Relaxed structures from a DFT study of SiHCl3 adsorbed on bare Ni(111)

They can include metastable forms and reference structures, such as a clean host or a free molecule. Learned potentials proposed many of the starting structures, and made any amorphous part.

A slab (Cl3HNi64Si, net moment 48.5 μB), relaxed in r2SCAN+rVV10 with the first 32 atoms held:
69
Lattice="9.8011 0 0 -4.9006 8.488 0 0 0 27" pbc="T T F"
Ni 0 1.415 5
Ni 2.45 1.415 5
Ni 4.901 1.415 5
Ni 7.351 1.415 5
Ni -1.225 3.537 5
Ni 1.225 3.537 5
Ni 3.675 3.537 5
Ni 6.126 3.537 5
Ni -2.45 5.659 5
Ni 0 5.659 5
Ni 2.45 5.659 5
Ni 4.901 5.659 5
Ni -3.675 7.781 5
Ni -1.225 7.781 5
Ni 1.225 7.781 5
Ni 3.675 7.781 5
Ni 1.225 0.707 7.001
Ni 3.675 0.707 7.001
Ni 6.126 0.707 7.001
Ni 8.576 0.707 7.001
Ni 0 2.829 7.001
Ni 2.45 2.829 7.001
Ni 4.901 2.829 7.001
Ni 7.351 2.829 7.001
Ni -1.225 4.951 7.001
Ni 1.225 4.951 7.001
Ni 3.675 4.951 7.001
Ni 6.126 4.951 7.001
Ni -2.45 7.073 7.001
Ni 0 7.073 7.001
Ni 2.45 7.073 7.001
Ni 4.901 7.073 7.001
Ni -1.211 2.13 9.004
Ni 1.235 2.128 9
Ni 3.691 2.123 8.997
Ni 6.14 2.125 8.99
Ni -2.429 4.247 9.011
Ni 0.013 4.229 9.014
Ni 2.46 4.239 8.985
Ni 4.91 4.237 8.997
Ni -1.218 6.349 8.971
Ni 3.679 6.349 8.999
Ni 1.249 6.353 8.991
Ni 6.128 6.351 8.977
Ni -4.887 8.479 8.981
Ni -2.438 8.472 8.992
Ni 0.007 8.47 8.985
Ni 2.462 8.478 8.991
Ni 0.032 5.678 10.945
Ni 0.021 1.388 10.962
Ni 2.473 1.367 10.955
Ni 4.929 1.389 10.969
Ni 7.364 1.397 10.97
Ni 1.258 3.507 11.017
Ni 3.717 3.505 11.009
Ni 6.14 3.498 10.968
Ni 2.466 5.665 11.02
Ni 4.933 5.668 10.967
Ni -3.676 7.787 10.99
Ni -1.191 7.789 10.988
Ni 1.253 7.786 10.974
Ni 3.682 7.792 10.968
Ni -1.206 3.502 11.087
Ni -2.46 5.677 11.055
H 6.138 6.313 11.958
Cl 2.553 4.231 12.819
Si -1.118 5.535 12.754
Cl -1.149 3.583 13.627
Cl -1.103 6.756 14.404

A slab (Cl3HNi64Si, net moment 50.3 μB), relaxed in r2SCAN+rVV10 with the first 32 atoms held:
69
Lattice="9.8011 0 0 -4.9006 8.488 0 0 0 27" pbc="T T F"
Ni 0 1.415 5
Ni 2.45 1.415 5
Ni 4.901 1.415 5
Ni 7.351 1.415 5
Ni -1.225 3.537 5
Ni 1.225 3.537 5
Ni 3.675 3.537 5
Ni 6.126 3.537 5
Ni -2.45 5.659 5
Ni 0 5.659 5
Ni 2.45 5.659 5
Ni 4.901 5.659 5
Ni -3.675 7.781 5
Ni -1.225 7.781 5
Ni 1.225 7.781 5
Ni 3.675 7.781 5
Ni 1.225 0.707 7.001
Ni 3.675 0.707 7.001
Ni 6.126 0.707 7.001
Ni 8.576 0.707 7.001
Ni 0 2.829 7.001
Ni 2.45 2.829 7.001
Ni 4.901 2.829 7.001
Ni 7.351 2.829 7.001
Ni -1.225 4.951 7.001
Ni 1.225 4.951 7.001
Ni 3.675 4.951 7.001
Ni 6.126 4.951 7.001
Ni -2.45 7.073 7.001
Ni 0 7.073 7.001
Ni 2.45 7.073 7.001
Ni 4.901 7.073 7.001
Ni -1.211 2.116 8.994
Ni 1.237 2.115 8.994
Ni 3.688 2.115 8.989
Ni 6.139 2.115 8.989
Ni -2.436 4.236 8.995
Ni 0.013 4.236 9.014
Ni 2.462 4.236 8.994
Ni 4.914 4.238 8.987
Ni -3.663 6.358 8.988
Ni -1.211 6.357 8.995
Ni 1.237 6.357 8.994
Ni 3.689 6.359 8.987
Ni -4.888 8.48 8.988
Ni -2.439 8.479 8.987
Ni 0.013 8.48 8.989
Ni 2.465 8.479 8.986
Ni 0.021 1.394 10.97
Ni 2.476 1.397 10.97
Ni 4.922 1.402 10.977
Ni 7.367 1.397 10.97
Ni -1.21 3.52 11.004
Ni 1.254 3.52 10.999
Ni 3.703 3.523 10.97
Ni 6.139 3.523 10.97
Ni 4.922 5.646 10.975
Ni -2.436 5.651 10.971
Ni 0.022 5.654 11.003
Ni 2.479 5.65 10.97
Ni -3.655 7.768 10.975
Ni -1.207 7.775 10.971
Ni 1.249 7.776 10.969
Ni 3.696 7.768 10.975
Cl -1.611 3.263 14.037
Cl 0.06 6.134 14.042
Cl 1.71 3.252 14.075
Si 0.046 4.219 14.729
H 0.028 4.227 16.195

A slab (Cl3HNi64Si, net moment 48.5 μB), relaxed in r2SCAN+rVV10 with the first 32 atoms held:
69
Lattice="9.8011 0 0 -4.9006 8.488 0 0 0 27" pbc="T T F"
Ni 0 1.415 5
Ni 2.45 1.415 5
Ni 4.901 1.415 5
Ni 7.351 1.415 5
Ni -1.225 3.537 5
Ni 1.225 3.537 5
Ni 3.675 3.537 5
Ni 6.126 3.537 5
Ni -2.45 5.659 5
Ni 0 5.659 5
Ni 2.45 5.659 5
Ni 4.901 5.659 5
Ni -3.675 7.781 5
Ni -1.225 7.781 5
Ni 1.225 7.781 5
Ni 3.675 7.781 5
Ni 1.225 0.707 7.001
Ni 3.675 0.707 7.001
Ni 6.126 0.707 7.001
Ni 8.576 0.707 7.001
Ni 0 2.829 7.001
Ni 2.45 2.829 7.001
Ni 4.901 2.829 7.001
Ni 7.351 2.829 7.001
Ni -1.225 4.951 7.001
Ni 1.225 4.951 7.001
Ni 3.675 4.951 7.001
Ni 6.126 4.951 7.001
Ni -2.45 7.073 7.001
Ni 0 7.073 7.001
Ni 2.45 7.073 7.001
Ni 4.901 7.073 7.001
Ni 7.367 0.006 8.975
Ni -1.212 2.108 9.005
Ni 1.221 2.105 9.011
Ni 3.686 2.115 8.983
Ni 6.138 2.128 8.976
Ni -2.435 4.238 8.995
Ni 0.001 4.228 8.993
Ni 2.46 4.239 8.992
Ni 4.92 4.245 9.007
Ni -1.218 6.349 8.997
Ni 3.698 6.346 8.985
Ni -3.667 6.357 8.987
Ni 1.244 6.368 8.989
Ni -4.886 8.482 9.018
Ni -2.451 8.475 8.999
Ni 0.02 8.48 8.99
Ni 3.666 7.731 10.939
Ni 2.481 1.409 10.972
Ni 4.888 1.405 10.968
Ni 7.331 1.418 11.035
Ni -1.191 3.543 10.981
Ni 1.247 3.529 10.97
Ni 3.675 3.513 10.969
Ni 6.121 3.506 10.968
Ni 2.457 5.626 10.973
Ni 4.899 5.639 11.022
Ni -2.404 5.652 11.011
Ni 0.037 5.651 10.967
Ni -3.638 7.765 11.014
Ni -1.171 7.781 10.958
Ni 1.238 7.766 10.999
Ni 0.045 1.403 11.099
H 7.328 2.802 11.918
Si 7.956 0.239 12.744
Cl -3.623 6.293 12.82
Cl -0.146 1.246 13.595
Cl 2.019 8.141 14.415

A slab (Cl3HNi64Si, net moment 49.4 μB), relaxed in r2SCAN+rVV10 with the first 32 atoms held:
69
Lattice="9.8011 0 0 -4.9006 8.488 0 0 0 27" pbc="T T F"
Ni 0 1.415 5
Ni 2.45 1.415 5
Ni 4.901 1.415 5
Ni 7.351 1.415 5
Ni -1.225 3.537 5
Ni 1.225 3.537 5
Ni 3.675 3.537 5
Ni 6.126 3.537 5
Ni -2.45 5.659 5
Ni 0 5.659 5
Ni 2.45 5.659 5
Ni 4.901 5.659 5
Ni -3.675 7.781 5
Ni -1.225 7.781 5
Ni 1.225 7.781 5
Ni 3.675 7.781 5
Ni 1.225 0.707 7.001
Ni 3.675 0.707 7.001
Ni 6.126 0.707 7.001
Ni 8.576 0.707 7.001
Ni 0 2.829 7.001
Ni 2.45 2.829 7.001
Ni 4.901 2.829 7.001
Ni 7.351 2.829 7.001
Ni -1.225 4.951 7.001
Ni 1.225 4.951 7.001
Ni 3.675 4.951 7.001
Ni 6.126 4.951 7.001
Ni -2.45 7.073 7.001
Ni 0 7.073 7.001
Ni 2.45 7.073 7.001
Ni 4.901 7.073 7.001
Ni -1.212 2.124 8.985
Ni 1.237 2.123 8.988
Ni 3.685 2.114 8.983
Ni 6.137 2.115 8.983
Ni -2.428 4.25 8.999
Ni 0.012 4.248 8.988
Ni 2.454 4.242 8.982
Ni 4.912 4.239 8.983
Ni -3.654 6.358 8.998
Ni 1.228 6.353 8.988
Ni 3.68 6.354 8.988
Ni -4.887 8.48 8.984
Ni -2.433 8.473 8.996
Ni 0.006 8.465 8.999
Ni 2.454 8.475 8.985
Ni -1.219 6.363 9.054
Ni 0.013 1.401 10.968
Ni 2.462 1.42 10.953
Ni 4.932 1.421 10.96
Ni 7.373 1.401 10.97
Ni -1.205 3.49 10.962
Ni 1.257 3.502 10.982
Ni 3.703 3.52 10.967
Ni 6.135 3.506 10.96
Ni 2.496 5.647 10.982
Ni 4.903 5.645 10.954
Ni -3.692 7.789 10.952
Ni 1.275 7.786 10.962
Ni 3.693 7.775 10.967
Ni -2.465 5.633 11.088
Ni 0.026 5.643 11.071
Ni -1.212 7.805 11.087
H 1.26 4.929 11.891
Si -0.905 6.197 12.953
Cl -2.858 5.42 13.482
Cl -1.252 8.277 13.472
Cl 0.198 5.589 14.588

A slab (Cl3HNi64Si, net moment 49.5 μB), relaxed in r2SCAN+rVV10 with the first 32 atoms held:
69
Lattice="9.8011 0 0 -4.9006 8.488 0 0 0 27" pbc="T T F"
Ni 0 1.415 5
Ni 2.45 1.415 5
Ni 4.901 1.415 5
Ni 7.351 1.415 5
Ni -1.225 3.537 5
Ni 1.225 3.537 5
Ni 3.675 3.537 5
Ni 6.126 3.537 5
Ni -2.45 5.659 5
Ni 0 5.659 5
Ni 2.45 5.659 5
Ni 4.901 5.659 5
Ni -3.675 7.781 5
Ni -1.225 7.781 5
Ni 1.225 7.781 5
Ni 3.675 7.781 5
Ni 1.225 0.707 7.001
Ni 3.675 0.707 7.001
Ni 6.126 0.707 7.001
Ni 8.576 0.707 7.001
Ni 0 2.829 7.001
Ni 2.45 2.829 7.001
Ni 4.901 2.829 7.001
Ni 7.351 2.829 7.001
Ni -1.225 4.951 7.001
Ni 1.225 4.951 7.001
Ni 3.675 4.951 7.001
Ni 6.126 4.951 7.001
Ni -2.45 7.073 7.001
Ni 0 7.073 7.001
Ni 2.45 7.073 7.001
Ni 4.901 7.073 7.001
Ni -1.212 2.119 8.981
Ni 1.236 2.111 8.981
Ni 3.686 2.111 8.979
Ni 6.138 2.121 8.981
Ni -2.438 4.248 8.987
Ni 0.003 4.24 8.984
Ni 2.462 4.237 8.981
Ni 4.92 4.241 8.984
Ni -3.66 6.367 9.014
Ni -1.22 6.364 9.015
Ni 1.229 6.357 8.989
Ni 3.694 6.357 8.989
Ni -4.882 8.475 8.99
Ni -2.438 8.463 9.035
Ni 0.002 8.475 8.993
Ni 2.462 8.482 8.99
Ni 0.015 1.425 10.95
Ni 4.925 1.426 10.949
Ni 2.47 1.442 10.958
Ni 7.37 1.391 10.963
Ni -1.191 3.51 10.984
Ni 1.248 3.528 10.967
Ni 3.692 3.529 10.966
Ni 6.135 3.512 10.983
Ni 0.053 5.631 10.97
Ni 2.469 5.64 10.975
Ni 4.884 5.634 10.968
Ni 1.266 7.766 10.96
Ni 3.67 7.767 10.963
Ni -2.436 5.635 11.073
Ni -3.69 7.789 11.084
Ni -1.174 7.787 11.085
H -2.418 4.205 11.895
Si -2.489 6.708 12.96
Cl -0.812 7.963 13.493
Cl -4.088 8.084 13.473
Cl -2.563 5.445 14.589

A slab (Cl3HNi64Si, net moment 49.5 μB), relaxed in r2SCAN+rVV10 with the first 32 atoms held:
69
Lattice="9.8011 0 0 -4.9006 8.488 0 0 0 27" pbc="T T F"
Ni 0 1.415 5
Ni 2.45 1.415 5
Ni 4.901 1.415 5
Ni 7.351 1.415 5
Ni -1.225 3.537 5
Ni 1.225 3.537 5
Ni 3.675 3.537 5
Ni 6.126 3.537 5
Ni -2.45 5.659 5
Ni 0 5.659 5
Ni 2.45 5.659 5
Ni 4.901 5.659 5
Ni -3.675 7.781 5
Ni -1.225 7.781 5
Ni 1.225 7.781 5
Ni 3.675 7.781 5
Ni 1.225 0.707 7.001
Ni 3.675 0.707 7.001
Ni 6.126 0.707 7.001
Ni 8.576 0.707 7.001
Ni 0 2.829 7.001
Ni 2.45 2.829 7.001
Ni 4.901 2.829 7.001
Ni 7.351 2.829 7.001
Ni -1.225 4.951 7.001
Ni 1.225 4.951 7.001
Ni 3.675 4.951 7.001
Ni 6.126 4.951 7.001
Ni -2.45 7.073 7.001
Ni 0 7.073 7.001
Ni 2.45 7.073 7.001
Ni 4.901 7.073 7.001
Ni -1.218 2.111 8.981
Ni 1.236 2.114 8.99
Ni 3.692 2.11 8.989
Ni 6.138 2.106 8.984
Ni -2.436 4.239 8.979
Ni 0.012 4.249 8.994
Ni 2.46 4.245 8.989
Ni 4.912 4.237 8.981
Ni -3.66 6.361 8.981
Ni -1.198 6.368 9.035
Ni 1.23 6.363 9.015
Ni 3.68 6.365 8.984
Ni -4.892 8.478 8.981
Ni -2.43 8.478 8.99
Ni 0.006 8.474 9.014
Ni 2.453 8.475 8.987
Ni -1.222 3.51 10.95
Ni -3.677 7.762 10.949
Ni 0.03 1.409 10.963
Ni 2.46 1.426 10.962
Ni 4.914 1.441 10.969
Ni 7.377 1.419 10.983
Ni 1.257 3.509 10.96
Ni 3.701 3.529 10.975
Ni 6.141 3.526 10.966
Ni -2.464 5.626 10.958
Ni 2.501 5.626 10.97
Ni 4.919 5.643 10.967
Ni 3.715 7.764 10.984
Ni 0.02 5.61 11.086
Ni -1.24 7.789 11.082
Ni 1.253 7.781 11.072
H 2.502 8.478 11.896
Si 0.286 7.31 12.959
Cl 0.064 5.233 13.502
Cl -1.717 7.986 13.464
Cl 1.324 8.041 14.584

A slab (Cl3HNi64Si, net moment 48.6 μB), relaxed in r2SCAN+rVV10 with the first 32 atoms held:
69
Lattice="9.8011 0 0 -4.9006 8.488 0 0 0 27" pbc="T T F"
Ni 0 1.415 5
Ni 2.45 1.415 5
Ni 4.901 1.415 5
Ni 7.351 1.415 5
Ni -1.225 3.537 5
Ni 1.225 3.537 5
Ni 3.675 3.537 5
Ni 6.126 3.537 5
Ni -2.45 5.659 5
Ni 0 5.659 5
Ni 2.45 5.659 5
Ni 4.901 5.659 5
Ni -3.675 7.781 5
Ni -1.225 7.781 5
Ni 1.225 7.781 5
Ni 3.675 7.781 5
Ni 1.225 0.707 7.001
Ni 3.675 0.707 7.001
Ni 6.126 0.707 7.001
Ni 8.576 0.707 7.001
Ni 0 2.829 7.001
Ni 2.45 2.829 7.001
Ni 4.901 2.829 7.001
Ni 7.351 2.829 7.001
Ni -1.225 4.951 7.001
Ni 1.225 4.951 7.001
Ni 3.675 4.951 7.001
Ni 6.126 4.951 7.001
Ni -2.45 7.073 7.001
Ni 0 7.073 7.001
Ni 2.45 7.073 7.001
Ni 4.901 7.073 7.001
Ni -1.214 2.123 8.988
Ni 1.241 2.116 8.978
Ni 3.691 2.114 8.978
Ni 6.138 2.123 8.986
Ni -2.435 4.236 8.988
Ni 0.009 4.236 8.97
Ni 4.915 4.246 8.983
Ni 2.462 4.261 9.024
Ni -3.663 6.356 8.986
Ni -1.223 6.358 9.003
Ni 1.24 6.363 8.987
Ni 3.69 6.358 8.996
Ni -2.427 8.47 9.002
Ni 0.023 8.459 9.04
Ni 2.462 8.475 8.988
Ni 4.906 8.47 9.017
Ni 0.04 5.617 10.949
Ni 0.033 1.422 10.973
Ni 2.47 1.415 10.964
Ni 4.918 1.423 10.964
Ni 7.377 1.451 10.955
Ni -1.183 3.516 10.99
Ni 1.254 3.509 10.978
Ni 3.686 3.509 10.972
Ni 6.128 3.504 10.995
Ni -2.461 5.628 11.047
Ni 2.479 5.614 11.024
Ni 4.926 5.638 10.975
Ni -3.662 7.795 10.964
Ni 1.24 7.797 11.012
Ni 3.736 7.804 11.004
Ni -1.21 7.796 11.093
H 6.129 4.975 11.948
Si -1.122 5.739 12.75
Cl 2.532 7.095 12.793
Cl -1.191 7.698 13.613
Cl -1.127 4.529 14.407

A slab (Cl3HNi64Si, net moment 48.7 μB), relaxed in r2SCAN+rVV10 with the first 32 atoms held:
69
Lattice="9.8011 0 0 -4.9006 8.488 0 0 0 27" pbc="T T F"
Ni 0 1.415 5
Ni 2.45 1.415 5
Ni 4.901 1.415 5
Ni 7.351 1.415 5
Ni -1.225 3.537 5
Ni 1.225 3.537 5
Ni 3.675 3.537 5
Ni 6.126 3.537 5
Ni -2.45 5.659 5
Ni 0 5.659 5
Ni 2.45 5.659 5
Ni 4.901 5.659 5
Ni -3.675 7.781 5
Ni -1.225 7.781 5
Ni 1.225 7.781 5
Ni 3.675 7.781 5
Ni 1.225 0.707 7.001
Ni 3.675 0.707 7.001
Ni 6.126 0.707 7.001
Ni 8.576 0.707 7.001
Ni 0 2.829 7.001
Ni 2.45 2.829 7.001
Ni 4.901 2.829 7.001
Ni 7.351 2.829 7.001
Ni -1.225 4.951 7.001
Ni 1.225 4.951 7.001
Ni 3.675 4.951 7.001
Ni 6.126 4.951 7.001
Ni -2.45 7.073 7.001
Ni 0 7.073 7.001
Ni 2.45 7.073 7.001
Ni 4.901 7.073 7.001
Ni -1.217 2.131 9
Ni 1.237 2.118 8.979
Ni 3.696 2.114 8.982
Ni 6.137 2.118 8.986
Ni 2.466 4.235 8.989
Ni 4.911 4.24 8.989
Ni 7.358 4.229 9.003
Ni 0.001 4.257 9.039
Ni -3.667 6.356 8.973
Ni -1.21 6.359 8.989
Ni 1.231 6.362 8.986
Ni 3.693 6.355 8.989
Ni -4.886 8.483 8.979
Ni -2.419 8.468 9.02
Ni 0.012 8.486 8.997
Ni 2.45 8.479 9.015
Ni 0.031 1.395 10.964
Ni 2.45 1.405 10.97
Ni 4.917 1.416 10.976
Ni 7.391 1.386 10.964
Ni 1.259 3.513 10.965
Ni 3.666 3.522 10.995
Ni 6.114 3.508 11.049
Ni 0.044 5.632 11.007
Ni 2.512 5.63 10.959
Ni -2.447 5.671 10.954
Ni 4.919 5.671 10.988
Ni -3.668 7.782 10.975
Ni -1.238 7.793 11.023
Ni 1.297 7.788 11.003
Ni 3.718 7.771 10.973
Ni -1.181 3.507 11.094
H 4.935 2.805 11.948
Si 6.91 4.58 12.754
Cl 0.062 7.119 12.784
Cl -1.223 3.548 13.616
Cl 5.864 5.18 14.414

A slab (Cl3HNi64Si, net moment 39.6 μB), relaxed in rev-vdW-DF2 with the first 32 atoms held:
69
Lattice="9.8913 0 0 -4.9457 8.5661 0 0 0 27.2484" pbc="T T F"
Ni 0 1.428 5.046
Ni 2.472 1.428 5.046
Ni 4.946 1.428 5.046
Ni 7.419 1.428 5.046
Ni -1.236 3.57 5.046
Ni 1.236 3.57 5.046
Ni 3.709 3.57 5.046
Ni 6.182 3.57 5.046
Ni -2.473 5.711 5.046
Ni 0 5.711 5.046
Ni 2.473 5.711 5.046
Ni 4.946 5.711 5.046
Ni -3.709 7.853 5.046
Ni -1.236 7.853 5.046
Ni 1.236 7.853 5.046
Ni 3.709 7.853 5.046
Ni 1.236 0.714 7.065
Ni 3.709 0.714 7.065
Ni 6.182 0.714 7.065
Ni 8.655 0.714 7.065
Ni 0 2.855 7.065
Ni 2.472 2.855 7.065
Ni 4.946 2.855 7.065
Ni 7.419 2.855 7.065
Ni -1.236 4.997 7.065
Ni 1.236 4.997 7.065
Ni 3.709 4.997 7.065
Ni 6.182 4.997 7.065
Ni -2.473 7.138 7.065
Ni 0 7.138 7.065
Ni 2.473 7.138 7.065
Ni 4.946 7.138 7.065
Ni -1.232 2.14 9.079
Ni 1.24 2.14 9.079
Ni 3.713 2.139 9.078
Ni 6.186 2.139 9.078
Ni -2.468 4.28 9.079
Ni 0.004 4.28 9.089
Ni 2.475 4.28 9.079
Ni 4.949 4.282 9.076
Ni -3.706 6.422 9.077
Ni -1.232 6.421 9.079
Ni 1.239 6.421 9.079
Ni 3.713 6.422 9.077
Ni -4.942 8.563 9.077
Ni -2.47 8.563 9.076
Ni 0.004 8.564 9.078
Ni 2.478 8.563 9.076
Ni 0.003 1.422 11.072
Ni 2.479 1.423 11.073
Ni 4.949 1.425 11.078
Ni 7.419 1.423 11.072
Ni -1.238 3.564 11.086
Ni 1.244 3.565 11.087
Ni 3.716 3.566 11.073
Ni 6.181 3.566 11.072
Ni -2.473 5.71 11.072
Ni 0.003 5.714 11.086
Ni 2.479 5.71 11.072
Ni 4.949 5.709 11.077
Ni -3.706 7.85 11.077
Ni 3.713 7.85 11.077
Ni -1.234 7.854 11.072
Ni 1.241 7.854 11.072
Cl -1.683 3.322 14.294
Cl 1.661 3.32 14.296
Cl -0.009 6.217 14.294
Si -0.011 4.287 14.976
H -0.012 4.287 16.452

A slab (Cl3HNi64Si, net moment 39.7 μB), relaxed in vdW-DF2 with the first 32 atoms held:
69
Lattice="10.2343 0 0 -5.1172 8.8632 0 0 0 28.1934" pbc="T T F"
Ni 0 1.478 5.221
Ni 2.558 1.478 5.221
Ni 5.118 1.478 5.221
Ni 7.676 1.478 5.221
Ni -1.279 3.693 5.221
Ni 1.279 3.693 5.221
Ni 3.837 3.693 5.221
Ni 6.397 3.693 5.221
Ni -2.558 5.909 5.221
Ni 0 5.909 5.221
Ni 2.558 5.909 5.221
Ni 5.118 5.909 5.221
Ni -3.837 8.125 5.221
Ni -1.279 8.125 5.221
Ni 1.279 8.125 5.221
Ni 3.837 8.125 5.221
Ni 1.279 0.738 7.31
Ni 3.837 0.738 7.31
Ni 6.397 0.738 7.31
Ni 8.955 0.738 7.31
Ni 0 2.954 7.31
Ni 2.558 2.954 7.31
Ni 5.118 2.954 7.31
Ni 7.676 2.954 7.31
Ni -1.279 5.17 7.31
Ni 1.279 5.17 7.31
Ni 3.837 5.17 7.31
Ni 6.397 5.17 7.31
Ni -2.558 7.386 7.31
Ni 0 7.386 7.31
Ni 2.558 7.386 7.31
Ni 5.118 7.386 7.31
Ni 0 -0.001 9.392
Ni 2.557 -0.001 9.392
Ni 5.117 0 9.393
Ni 7.676 -0.001 9.392
Ni -1.28 2.216 9.392
Ni 1.279 2.215 9.392
Ni 3.838 2.216 9.393
Ni 6.396 2.216 9.393
Ni -2.559 4.431 9.393
Ni 0 4.431 9.397
Ni 2.558 4.431 9.392
Ni 5.117 4.432 9.392
Ni -3.838 6.647 9.392
Ni -1.28 6.647 9.393
Ni 1.279 6.647 9.392
Ni 3.838 6.647 9.392
Ni -0.003 1.476 11.458
Ni 2.557 1.477 11.46
Ni 5.115 1.478 11.464
Ni 7.672 1.477 11.46
Ni -1.284 3.693 11.463
Ni 1.28 3.693 11.461
Ni 3.837 3.694 11.46
Ni 6.392 3.694 11.46
Ni -2.563 5.911 11.459
Ni -0.002 5.913 11.463
Ni 2.558 5.911 11.458
Ni 5.115 5.91 11.463
Ni -3.84 8.126 11.463
Ni -1.282 8.128 11.46
Ni 1.277 8.128 11.46
Ni 3.835 8.126 11.463
Cl -1.623 3.426 15.025
Cl 1.755 3.426 15.036
Cl 0.066 6.352 15.026
Si 0.064 4.403 15.713
H 0.058 4.405 17.177

A slab (Cl3HNi64Si, net moment 38.3 μB), relaxed in rev-vdW-DF2 with the first 32 atoms held:
69
Lattice="9.8913 0 0 -4.9457 8.5661 0 0 0 27.2484" pbc="T T F"
Ni 0 1.428 5.046
Ni 2.472 1.428 5.046
Ni 4.946 1.428 5.046
Ni 7.419 1.428 5.046
Ni -1.236 3.57 5.046
Ni 1.236 3.57 5.046
Ni 3.709 3.57 5.046
Ni 6.182 3.57 5.046
Ni -2.473 5.711 5.046
Ni 0 5.711 5.046
Ni 2.473 5.711 5.046
Ni 4.946 5.711 5.046
Ni -3.709 7.853 5.046
Ni -1.236 7.853 5.046
Ni 1.236 7.853 5.046
Ni 3.709 7.853 5.046
Ni 1.236 0.714 7.065
Ni 3.709 0.714 7.065
Ni 6.182 0.714 7.065
Ni 8.655 0.714 7.065
Ni 0 2.855 7.065
Ni 2.472 2.855 7.065
Ni 4.946 2.855 7.065
Ni 7.419 2.855 7.065
Ni -1.236 4.997 7.065
Ni 1.236 4.997 7.065
Ni 3.709 4.997 7.065
Ni 6.182 4.997 7.065
Ni -2.473 7.138 7.065
Ni 0 7.138 7.065
Ni 2.473 7.138 7.065
Ni 4.946 7.138 7.065
Ni -1.233 2.146 9.074
Ni 1.241 2.139 9.068
Ni 3.716 2.136 9.07
Ni 6.189 2.139 9.076
Ni -0.002 4.298 9.104
Ni 2.481 4.277 9.075
Ni 4.953 4.28 9.08
Ni 7.418 4.271 9.079
Ni -3.705 6.419 9.068
Ni -1.227 6.421 9.082
Ni 1.239 6.423 9.082
Ni 3.72 6.418 9.073
Ni -2.449 8.549 9.097
Ni -4.938 8.564 9.069
Ni 0.008 8.562 9.088
Ni 2.466 8.556 9.091
Ni 0.009 1.426 11.069
Ni 2.454 1.427 11.066
Ni 4.945 1.432 11.077
Ni 7.451 1.415 11.061
Ni -1.23 3.549 11.107
Ni 1.246 3.549 11.065
Ni 3.691 3.561 11.093
Ni -2.475 5.721 11.076
Ni 0.026 5.672 11.121
Ni 2.515 5.686 11.054
Ni 4.951 5.725 11.087
Ni -3.717 7.861 11.068
Ni -1.267 7.873 11.126
Ni 1.302 7.87 11.116
Ni 3.74 7.851 11.066
Ni 6.176 3.544 11.169
H 4.945 2.829 12.037
Si 6.958 4.63 12.912
Cl 0.049 7.179 12.855
Cl -1.456 3.785 14.13
Cl 5.624 5.421 14.301

A slab (Cl3HNi64Si, net moment 38.7 μB), relaxed in vdW-DF2 with the first 32 atoms held:
69
Lattice="10.2343 0 0 -5.1172 8.8632 0 0 0 28.1934" pbc="T T F"
Ni 0 1.478 5.221
Ni 2.558 1.478 5.221
Ni 5.118 1.478 5.221
Ni 7.676 1.478 5.221
Ni -1.279 3.693 5.221
Ni 1.279 3.693 5.221
Ni 3.837 3.693 5.221
Ni 6.397 3.693 5.221
Ni -2.558 5.909 5.221
Ni 0 5.909 5.221
Ni 2.558 5.909 5.221
Ni 5.118 5.909 5.221
Ni -3.837 8.125 5.221
Ni -1.279 8.125 5.221
Ni 1.279 8.125 5.221
Ni 3.837 8.125 5.221
Ni 1.279 0.738 7.31
Ni 3.837 0.738 7.31
Ni 6.397 0.738 7.31
Ni 8.955 0.738 7.31
Ni 0 2.954 7.31
Ni 2.558 2.954 7.31
Ni 5.118 2.954 7.31
Ni 7.676 2.954 7.31
Ni -1.279 5.17 7.31
Ni 1.279 5.17 7.31
Ni 3.837 5.17 7.31
Ni 6.397 5.17 7.31
Ni -2.558 7.386 7.31
Ni 0 7.386 7.31
Ni 2.558 7.386 7.31
Ni 5.118 7.386 7.31
Ni 5.121 -0.001 9.408
Ni -1.279 2.22 9.377
Ni 1.282 2.214 9.376
Ni 3.844 2.212 9.381
Ni 6.401 2.226 9.4
Ni 2.567 4.426 9.386
Ni 5.127 4.427 9.398
Ni 7.668 4.423 9.398
Ni -0.002 4.457 9.418
Ni -3.829 6.64 9.383
Ni -1.28 6.642 9.413
Ni 3.844 6.644 9.377
Ni 1.274 6.65 9.395
Ni -2.53 8.844 9.417
Ni -5.111 8.86 9.377
Ni 2.54 8.854 9.412
Ni 0.005 1.477 11.448
Ni 2.527 1.478 11.445
Ni 7.712 1.47 11.439
Ni 1.288 3.671 11.445
Ni 2.601 5.882 11.426
Ni 5.101 5.942 11.445
Ni -3.853 8.138 11.446
Ni 3.864 8.131 11.445
Ni 5.114 1.494 11.455
Ni -1.266 3.664 11.453
Ni 3.809 3.689 11.48
Ni -2.579 5.902 11.511
Ni 0.024 5.855 11.505
Ni -1.332 8.153 11.519
Ni 1.353 8.155 11.508
Ni 6.397 3.687 11.639
H 5.093 2.92 12.403
Cl 0.056 7.427 13.337
Si 7.125 4.858 13.421
Cl -1.668 4.041 14.733
Cl 5.718 5.706 14.753
